Relaxed structures from a DFT study of Ar on Ru's site at the prismatic ⟨a⟩ edge dislocation in Ru (P63/mmc)

They can include metastable forms and reference structures, such as a clean host or a free molecule. Learned potentials proposed many of the starting structures, and made any amorphous part.

The defect in the dipole's cell (ArRu647), relaxed in PBEsol with the first 416 atoms held:
648
Lattice="36.5623 0 0 1.2785 27.9945 0 0 0 8.4954" pbc="T T T"
Ru 33.139 1.44 0.001
Ru 16.396 1.511 0.001
Ru 13.59 1.647 0.001
Ru 35.95 1.571 0.001
Ru 2.203 1.706 0.001
Ru 5.069 1.844 0.001
Ru 10.767 1.772 0.001
Ru 7.897 1.909 0.001
Ru 17.89 3.741 0.001
Ru 31.65 3.666 0.001
Ru 34.426 3.784 0.001
Ru 0.657 3.914 0.001
Ru 15.121 3.865 0.001
Ru 12.313 3.998 0.001
Ru 3.474 4.056 0.001
Ru 9.509 4.143 0.001
Ru 6.395 4.243 0.001
Ru 22.066 5.915 0.001
Ru 24.777 5.869 0.001
Ru 27.488 5.876 0.001
Ru 30.207 5.932 0.001
Ru 19.352 6 0.001
Ru 32.933 6.026 0.001
Ru 16.627 6.112 0.001
Ru 35.669 6.143 0.001
Ru 13.882 6.231 0.001
Ru 1.887 6.271 0.001
Ru 4.671 6.44 0
Ru 8.126 6.424 0.002
Ru 11.076 6.373 0.001
Ru 23.445 8.224 0.001
Ru 26.122 8.202 0.002
Ru 28.802 8.229 0.001
Ru 20.774 8.295 0.001
Ru 31.477 8.304 0.001
Ru 18.115 8.397 0.001
Ru 34.137 8.417 0.001
Ru 15.479 8.521 0.001
Ru 36.764 8.554 0.001
Ru 2.775 8.739 0.001
Ru 12.884 8.674 0.001
Ru 5.314 8.927 0
Ru 10.343 8.872 0.001
Ru 7.816 8.973 0
Ru 24.787 10.545 0.002
Ru 27.44 10.544 0.001
Ru 22.142 10.601 0.001
Ru 30.089 10.6 0.002
Ru 19.509 10.702 0.001
Ru 32.725 10.705 0.001
Ru 16.89 10.828 0.001
Ru 35.343 10.842 0.001
Ru 1.378 11.002 0.001
Ru 14.286 10.968 0.001
Ru 11.699 11.111 0
Ru 3.963 11.15 0
Ru 9.12 11.232 0
Ru 6.54 11.268 0
Ru 18.256 13.143 0.001
Ru 33.964 13.14 0.001
Ru 15.657 13.281 0.001
Ru 36.562 13.297 0.001
Ru 2.6 13.446 0.001
Ru 13.059 13.422 0.001
Ru 10.453 13.534 0
Ru 5.211 13.555 0
Ru 7.834 13.588 0
Ru 17.01 15.596 0.001
Ru 35.2 15.591 0.001
Ru 1.245 15.732 0.001
Ru 14.404 15.726 0.001
Ru 3.868 15.844 0.001
Ru 11.784 15.834 0.001
Ru 6.508 15.903 0
Ru 9.151 15.898 0
Ru 15.769 18.034 0.001
Ru 36.43 18.025 0.001
Ru 2.503 18.141 0.001
Ru 13.133 18.141 0.001
Ru 5.159 18.216 0.001
Ru 7.822 18.243 0
Ru 10.483 18.217 0.001
Ru 1.092 20.422 0.001
Ru 14.523 20.439 0.001
Ru 3.776 20.514 0.001
Ru 11.845 20.524 0.001
Ru 6.469 20.566 0.001
Ru 9.158 20.57 0.001
Ru 2.343 22.786 0.001
Ru 13.249 22.813 0.001
Ru 5.077 22.868 0.001
Ru 7.804 22.904 0.001
Ru 10.526 22.884 0.001
Ru 37.432 25.022 0.001
Ru 3.651 25.136 0.001
Ru 14.694 25.067 0.001
Ru 6.417 25.216 0.001
Ru 9.171 25.229 0.001
Ru 11.925 25.176 0.001
Ru 35.924 27.229 0.001
Ru 16.175 27.292 0.001
Ru 2.173 27.36 0.001
Ru 13.38 27.418 0.001
Ru 4.981 27.483 0.001
Ru 10.567 27.534 0.001
Ru 7.786 27.562 0.001
Ru 14.957 0.839 2.125
Ru 34.579 0.771 2.125
Ru 0.827 0.902 2.125
Ru 3.659 1.037 2.125
Ru 12.157 0.965 2.125
Ru 6.496 1.134 2.125
Ru 9.307 1.102 2.125
Ru 19.245 2.928 2.125
Ru 16.472 3.05 2.125
Ru 33.07 2.978 2.125
Ru 35.86 3.106 2.125
Ru 2.108 3.243 2.125
Ru 13.678 3.187 2.125
Ru 10.872 3.315 2.124
Ru 4.968 3.399 2.125
Ru 7.934 3.515 2.124
Ru 23.413 5.112 2.125
Ru 26.134 5.093 2.125
Ru 28.861 5.13 2.125
Ru 20.689 5.183 2.125
Ru 31.595 5.213 2.125
Ru 17.957 5.288 2.125
Ru 34.339 5.323 2.125
Ru 0.541 5.446 2.125
Ru 15.217 5.404 2.125
Ru 12.43 5.527 2.125
Ru 3.346 5.568 2.125
Ru 6.318 5.638 2.125
Ru 9.603 5.611 2.124
Ru 24.779 7.427 2.125
Ru 27.469 7.432 2.125
Ru 22.092 7.472 2.125
Ru 30.161 7.484 2.125
Ru 19.414 7.556 2.125
Ru 32.845 7.577 2.125
Ru 16.748 7.666 2.125
Ru 35.508 7.695 2.125
Ru 1.57 7.84 2.125
Ru 14.112 7.795 2.125
Ru 4.108 8.04 2.125
Ru 6.596 8.019 2.122
Ru 11.534 7.96 2.124
Ru 9.025 8.075 2.125
Ru 23.453 9.779 2.125
Ru 26.115 9.755 2.125
Ru 28.778 9.782 2.125
Ru 20.803 9.855 2.125
Ru 31.433 9.858 2.125
Ru 18.169 9.961 2.125
Ru 34.069 9.974 2.125
Ru 15.552 10.085 2.125
Ru 36.681 10.11 2.125
Ru 12.957 10.219 2.124
Ru 2.706 10.267 2.124
Ru 5.28 10.43 2.124
Ru 10.38 10.374 2.124
Ru 7.823 10.495 2.124
Ru 19.533 12.269 2.125
Ru 32.691 12.267 2.125
Ru 16.926 12.399 2.125
Ru 35.298 12.409 2.125
Ru 14.328 12.541 2.125
Ru 1.331 12.571 2.125
Ru 3.927 12.704 2.124
Ru 11.735 12.678 2.124
Ru 6.529 12.803 2.124
Ru 9.135 12.777 2.124
Ru 15.679 14.852 2.125
Ru 36.534 14.86 2.125
Ru 2.579 14.997 2.124
Ru 13.073 14.981 2.124
Ru 5.198 15.096 2.124
Ru 7.83 15.126 2.124
Ru 10.457 15.081 2.124
Ru 1.212 17.295 2.125
Ru 14.427 17.294 2.125
Ru 3.847 17.399 2.124
Ru 11.796 17.395 2.124
Ru 6.497 17.454 2.124
Ru 9.149 17.451 2.124
Ru 2.46 19.695 2.125
Ru 13.163 19.7 2.124
Ru 5.136 19.769 2.124
Ru 7.815 19.795 2.124
Ru 10.493 19.772 2.124
Ru 1.005 21.973 2.125
Ru 14.585 21.995 2.125
Ru 3.73 22.066 2.125
Ru 6.45 22.121 2.124
Ru 9.16 22.127 2.124
Ru 11.872 22.081 2.124
Ru 2.289 24.333 2.125
Ru 5.052 24.422 2.124
Ru 10.537 24.442 2.125
Ru 13.284 24.367 2.125
Ru 7.796 24.463 2.124
Ru 14.748 26.611 2.125
Ru 37.363 26.559 2.125
Ru 3.606 26.682 2.125
Ru 11.949 26.733 2.125
Ru 6.4 26.777 2.125
Ru 9.174 26.795 2.124
Ru 33.139 1.44 4.249
Ru 16.396 1.511 4.249
Ru 13.59 1.647 4.249
Ru 35.95 1.571 4.249
Ru 2.203 1.706 4.249
Ru 5.069 1.844 4.248
Ru 10.767 1.772 4.249
Ru 7.897 1.909 4.248
Ru 17.89 3.741 4.249
Ru 31.65 3.666 4.249
Ru 34.426 3.784 4.249
Ru 0.657 3.914 4.249
Ru 15.121 3.864 4.249
Ru 12.313 3.998 4.249
Ru 3.474 4.056 4.248
Ru 9.509 4.143 4.249
Ru 6.395 4.243 4.249
Ru 22.066 5.915 4.249
Ru 24.777 5.869 4.249
Ru 27.488 5.876 4.249
Ru 30.207 5.932 4.249
Ru 19.352 6 4.249
Ru 32.933 6.026 4.249
Ru 16.627 6.112 4.249
Ru 35.669 6.143 4.249
Ru 13.882 6.231 4.248
Ru 1.887 6.271 4.248
Ru 4.671 6.439 4.248
Ru 8.126 6.424 4.25
Ru 11.076 6.373 4.249
Ru 23.445 8.224 4.249
Ru 26.122 8.202 4.249
Ru 28.802 8.229 4.249
Ru 20.774 8.295 4.249
Ru 31.477 8.304 4.249
Ru 18.115 8.397 4.249
Ru 34.137 8.417 4.249
Ru 15.479 8.521 4.249
Ru 36.764 8.554 4.249
Ru 2.775 8.739 4.248
Ru 12.884 8.674 4.248
Ru 5.314 8.927 4.248
Ru 10.343 8.872 4.249
Ru 7.816 8.973 4.247
Ru 24.787 10.545 4.249
Ru 27.44 10.544 4.249
Ru 22.142 10.601 4.249
Ru 30.089 10.6 4.249
Ru 19.509 10.702 4.249
Ru 32.725 10.705 4.249
Ru 16.89 10.828 4.249
Ru 35.343 10.842 4.249
Ru 1.378 11.002 4.248
Ru 14.286 10.968 4.249
Ru 11.699 11.111 4.248
Ru 3.963 11.15 4.248
Ru 9.12 11.232 4.248
Ru 6.54 11.268 4.248
Ru 18.256 13.143 4.249
Ru 33.964 13.14 4.249
Ru 15.657 13.281 4.249
Ru 36.562 13.297 4.249
Ru 2.6 13.446 4.248
Ru 13.059 13.422 4.248
Ru 10.453 13.534 4.248
Ru 5.211 13.555 4.248
Ru 7.834 13.588 4.248
Ru 17.01 15.596 4.249
Ru 35.2 15.591 4.249
Ru 1.245 15.732 4.248
Ru 14.404 15.726 4.248
Ru 3.868 15.844 4.248
Ru 11.784 15.834 4.248
Ru 6.508 15.903 4.248
Ru 9.151 15.898 4.248
Ru 15.769 18.034 4.249
Ru 36.43 18.025 4.249
Ru 2.503 18.141 4.248
Ru 13.133 18.141 4.248
Ru 5.159 18.216 4.248
Ru 7.822 18.243 4.248
Ru 10.483 18.217 4.248
Ru 1.092 20.422 4.249
Ru 14.523 20.439 4.248
Ru 3.776 20.514 4.248
Ru 11.845 20.524 4.248
Ru 6.469 20.566 4.248
Ru 9.158 20.57 4.248
Ru 2.343 22.786 4.249
Ru 13.249 22.813 4.248
Ru 5.077 22.868 4.248
Ru 7.804 22.904 4.248
Ru 10.526 22.884 4.248
Ru 37.432 25.022 4.249
Ru 3.651 25.136 4.249
Ru 14.694 25.067 4.249
Ru 6.417 25.216 4.248
Ru 9.171 25.229 4.248
Ru 11.925 25.176 4.248
Ru 35.924 27.229 4.249
Ru 16.175 27.292 4.249
Ru 2.173 27.36 4.249
Ru 13.38 27.418 4.249
Ru 4.981 27.483 4.249
Ru 10.567 27.534 4.248
Ru 7.786 27.562 4.248
Ru 14.957 0.839 6.372
Ru 34.579 0.771 6.373
Ru 0.827 0.902 6.372
Ru 3.659 1.037 6.372
Ru 12.157 0.965 6.373
Ru 6.496 1.134 6.372
Ru 9.307 1.102 6.372
Ru 19.245 2.928 6.373
Ru 16.472 3.05 6.373
Ru 33.07 2.978 6.373
Ru 35.86 3.106 6.372
Ru 2.108 3.243 6.372
Ru 13.678 3.187 6.373
Ru 10.872 3.315 6.372
Ru 4.968 3.399 6.372
Ru 7.934 3.515 6.372
Ru 23.413 5.112 6.373
Ru 26.134 5.093 6.373
Ru 28.861 5.13 6.373
Ru 20.689 5.183 6.373
Ru 31.595 5.213 6.373
Ru 17.957 5.288 6.373
Ru 34.339 5.323 6.372
Ru 0.541 5.446 6.372
Ru 15.217 5.404 6.373
Ru 12.43 5.527 6.373
Ru 3.346 5.568 6.373
Ru 6.318 5.638 6.373
Ru 9.602 5.611 6.372
Ru 24.779 7.427 6.373
Ru 27.469 7.432 6.373
Ru 22.092 7.472 6.373
Ru 30.161 7.484 6.373
Ru 19.414 7.556 6.373
Ru 32.845 7.577 6.372
Ru 16.748 7.666 6.373
Ru 35.508 7.695 6.373
Ru 1.57 7.84 6.373
Ru 14.112 7.795 6.372
Ru 4.108 8.04 6.372
Ru 6.596 8.019 6.37
Ru 11.534 7.96 6.372
Ru 9.025 8.075 6.372
Ru 23.453 9.779 6.373
Ru 26.115 9.755 6.373
Ru 28.778 9.782 6.373
Ru 20.803 9.855 6.373
Ru 31.433 9.858 6.373
Ru 18.169 9.961 6.373
Ru 34.069 9.974 6.373
Ru 15.552 10.085 6.372
Ru 36.681 10.11 6.372
Ru 12.957 10.219 6.372
Ru 2.706 10.267 6.372
Ru 5.28 10.43 6.371
Ru 10.38 10.374 6.372
Ru 7.823 10.495 6.371
Ru 19.533 12.269 6.373
Ru 32.691 12.267 6.373
Ru 16.926 12.399 6.372
Ru 35.298 12.409 6.372
Ru 14.328 12.541 6.372
Ru 1.331 12.571 6.372
Ru 3.927 12.704 6.372
Ru 11.735 12.678 6.372
Ru 6.529 12.803 6.371
Ru 9.135 12.777 6.371
Ru 15.679 14.852 6.372
Ru 36.534 14.86 6.372
Ru 2.579 14.997 6.372
Ru 13.073 14.981 6.372
Ru 5.198 15.096 6.371
Ru 7.83 15.126 6.372
Ru 10.457 15.081 6.371
Ru 1.212 17.295 6.372
Ru 14.427 17.294 6.372
Ru 3.847 17.399 6.372
Ru 11.796 17.395 6.372
Ru 6.497 17.454 6.372
Ru 9.149 17.451 6.372
Ru 2.46 19.695 6.372
Ru 13.163 19.7 6.372
Ru 5.136 19.769 6.372
Ru 7.815 19.795 6.372
Ru 10.493 19.772 6.372
Ru 1.005 21.973 6.372
Ru 14.585 21.995 6.372
Ru 3.73 22.066 6.372
Ru 6.45 22.121 6.372
Ru 9.16 22.127 6.372
Ru 11.872 22.081 6.372
Ru 2.289 24.333 6.372
Ru 5.052 24.422 6.372
Ru 10.537 24.442 6.372
Ru 13.284 24.367 6.372
Ru 7.796 24.463 6.372
Ru 14.748 26.611 6.372
Ru 37.363 26.559 6.372
Ru 3.606 26.682 6.372
Ru 11.949 26.733 6.372
Ru 6.4 26.777 6.372
Ru 9.174 26.795 6.372
Ru 22.001 1.239 0
Ru 24.769 1.176 -0.001
Ru 27.539 1.206 0
Ru 30.342 1.324 0.001
Ru 19.192 1.383 0.001
Ru 23.404 3.543 0.001
Ru 26.14 3.525 0.001
Ru 20.66 3.621 0.001
Ru 28.883 3.573 0.001
Ru 23.478 12.915 0.002
Ru 26.107 12.875 0.001
Ru 28.737 12.909 0.001
Ru 20.864 13.013 0.001
Ru 31.355 13.007 0
Ru 24.796 15.221 0
Ru 27.404 15.212 -0.001
Ru 22.197 15.32 0.002
Ru 30.007 15.305 0.001
Ru 19.606 15.448 0.002
Ru 32.601 15.434 0.001
Ru 26.097 17.499 0.004
Ru 31.23 17.736 0
Ru 20.963 17.761 0.001
Ru 18.375 17.904 0.001
Ru 33.818 17.886 0.001
Ru 22.356 20.023 0.003
Ru 27.317 19.953 0.039
Ru 19.797 20.196 0.002
Ru 32.378 20.167 -0.001
Ru 17.173 20.326 0.001
Ru 35.001 20.301 0.001
Ru 30.712 22.439 0.003
Ru 21.42 22.47 0.005
Ru 18.679 22.59 0.001
Ru 33.461 22.555 0.001
Ru 15.966 22.71 0.001
Ru 36.181 22.678 0.001
Ru 26.058 24.383 0.012
Ru 29.072 24.631 0.021
Ru 23.016 24.672 0.019
Ru 20.23 24.815 0.001
Ru 31.884 24.772 0.001
Ru 34.669 24.903 0.002
Ru 17.45 24.95 0.002
Ru 24.661 26.828 0.002
Ru 27.437 26.813 0.001
Ru 30.309 26.97 0
Ru 33.132 27.109 0.002
Ru 18.971 27.163 0.002
Ru 24.878 19.966 0.061
Ru 24.153 22.248 0.081
Ru 27.972 22.211 0.08
Ru 23.386 0.426 2.125
Ru 26.15 0.408 2.125
Ru 28.971 0.521 2.125
Ru 20.56 0.57 2.125
Ru 31.772 0.647 2.125
Ru 17.764 0.706 2.125
Ru 22.021 2.804 2.125
Ru 24.769 2.751 2.125
Ru 27.518 2.771 2.125
Ru 30.288 2.866 2.125
Ru 24.787 12.1 2.125
Ru 27.429 12.098 2.125
Ru 22.152 12.162 2.125
Ru 30.067 12.159 2.125
Ru 26.1 14.418 2.126
Ru 23.48 14.461 2.125
Ru 28.724 14.452 2.125
Ru 20.873 14.57 2.126
Ru 31.334 14.559 2.125
Ru 18.276 14.71 2.125
Ru 33.934 14.705 2.125
Ru 27.389 16.747 2.125
Ru 24.803 16.762 2.126
Ru 22.227 16.884 2.125
Ru 29.967 16.864 2.125
Ru 19.637 17.014 2.126
Ru 32.559 16.996 2.125
Ru 17.04 17.163 2.125
Ru 35.157 17.156 2.125
Ru 26.099 19.038 2.106
Ru 23.568 19.129 2.124
Ru 28.617 19.097 2.122
Ru 21.022 19.313 2.129
Ru 31.161 19.282 2.126
Ru 33.739 19.445 2.125
Ru 18.438 19.468 2.126
Ru 15.814 19.594 2.125
Ru 36.366 19.578 2.125
Ru 29.5 21.528 2.123
Ru 22.656 21.571 2.124
Ru 32.142 21.736 2.124
Ru 19.998 21.765 2.125
Ru 17.278 21.878 2.125
Ru 34.872 21.85 2.125
Ru 27.707 23.75 2.126
Ru 24.371 23.812 2.119
Ru 21.587 24.002 2.126
Ru 30.521 23.966 2.126
Ru 18.79 24.134 2.125
Ru 33.329 24.093 2.125
Ru 36.09 24.217 2.125
Ru 16.038 24.256 2.125
Ru 26.056 25.995 2.122
Ru 23.172 26.204 2.125
Ru 28.905 26.159 2.125
Ru 31.77 26.306 2.125
Ru 20.333 26.353 2.125
Ru 34.568 26.437 2.125
Ru 17.536 26.489 2.125
Ru 25.942 21.65 2.357
Ru 22 1.238 4.25
Ru 27.539 1.206 4.249
Ru 30.342 1.325 4.249
Ru 19.193 1.383 4.249
Ru 23.404 3.543 4.249
Ru 26.14 3.525 4.25
Ru 20.66 3.622 4.249
Ru 28.883 3.573 4.249
Ru 23.478 12.914 4.249
Ru 26.107 12.876 4.249
Ru 28.737 12.909 4.249
Ru 31.355 13.007 4.25
Ru 22.197 15.318 4.248
Ru 30.007 15.303 4.248
Ru 19.606 15.449 4.249
Ru 32.601 15.435 4.248
Ru 26.097 17.499 4.244
Ru 33.817 17.886 4.25
Ru 24.884 19.927 4.193
Ru 27.308 19.927 4.193
Ru 19.798 20.199 4.25
Ru 32.376 20.169 4.249
Ru 17.174 20.326 4.25
Ru 35 20.301 4.249
Ru 27.996 22.223 4.173
Ru 24.111 22.268 4.181
Ru 30.72 22.438 4.247
Ru 21.413 22.468 4.248
Ru 18.678 22.59 4.25
Ru 33.461 22.555 4.249
Ru 15.966 22.71 4.249
Ru 36.181 22.678 4.249
Ru 26.051 24.38 4.22
Ru 29.075 24.634 4.23
Ru 23.015 24.676 4.234
Ru 20.229 24.816 4.25
Ru 31.884 24.773 4.249
Ru 34.669 24.903 4.248
Ru 17.45 24.95 4.248
Ru 24.663 26.825 4.247
Ru 27.435 26.809 4.247
Ru 33.131 27.109 4.249
Ru 18.971 27.163 4.248
Ru 24.769 1.177 4.25
Ru 20.864 13.013 4.25
Ru 24.796 15.221 4.251
Ru 27.405 15.212 4.251
Ru 23.542 17.624 4.252
Ru 28.649 17.598 4.25
Ru 31.229 17.736 4.251
Ru 20.964 17.76 4.252
Ru 18.375 17.904 4.251
Ru 22.369 20.034 4.255
Ru 29.821 19.99 4.255
Ru 21.778 27.021 4.252
Ru 30.312 26.972 4.25
Ar 26.058 21.897 6.335
Ru 23.382 0.418 6.372
Ru 26.154 0.401 6.372
Ru 28.973 0.522 6.373
Ru 20.56 0.569 6.373
Ru 31.771 0.647 6.373
Ru 17.765 0.706 6.373
Ru 24.769 2.749 6.372
Ru 22.022 2.803 6.373
Ru 27.518 2.77 6.373
Ru 30.288 2.867 6.373
Ru 24.787 12.102 6.373
Ru 27.429 12.1 6.373
Ru 22.153 12.162 6.373
Ru 30.066 12.159 6.373
Ru 26.1 14.419 6.373
Ru 23.482 14.464 6.372
Ru 28.721 14.456 6.372
Ru 20.876 14.573 6.373
Ru 31.332 14.563 6.373
Ru 18.277 14.71 6.373
Ru 33.933 14.706 6.373
Ru 24.808 16.772 6.375
Ru 27.382 16.761 6.373
Ru 22.228 16.887 6.372
Ru 29.964 16.865 6.371
Ru 19.638 17.015 6.373
Ru 32.557 16.997 6.372
Ru 17.04 17.163 6.373
Ru 35.157 17.155 6.373
Ru 26.089 19.064 6.37
Ru 28.591 19.125 6.38
Ru 23.59 19.156 6.385
Ru 21.03 19.314 6.373
Ru 31.152 19.282 6.371
Ru 33.737 19.446 6.372
Ru 18.441 19.469 6.373
Ru 15.815 19.594 6.373
Ru 36.365 19.578 6.373
Ru 29.498 21.537 6.373
Ru 22.645 21.571 6.378
Ru 32.143 21.737 6.373
Ru 19.998 21.767 6.375
Ru 17.278 21.879 6.373
Ru 34.871 21.851 6.373
Ru 24.301 23.817 6.373
Ru 27.801 23.775 6.373
Ru 21.588 24.003 6.375
Ru 30.519 23.969 6.375
Ru 18.787 24.134 6.373
Ru 33.333 24.093 6.373
Ru 36.089 24.217 6.372
Ru 16.039 24.256 6.373
Ru 26.054 25.984 6.374
Ru 28.901 26.131 6.372
Ru 23.185 26.168 6.373
Ru 31.775 26.305 6.373
Ru 20.326 26.351 6.373
Ru 34.568 26.438 6.373
Ru 17.536 26.49 6.373
Ru 23.543 17.62 8.494
Ru 28.65 17.593 8.493
Ru 29.832 19.981 8.493
Ru 21.782 27.018 8.494
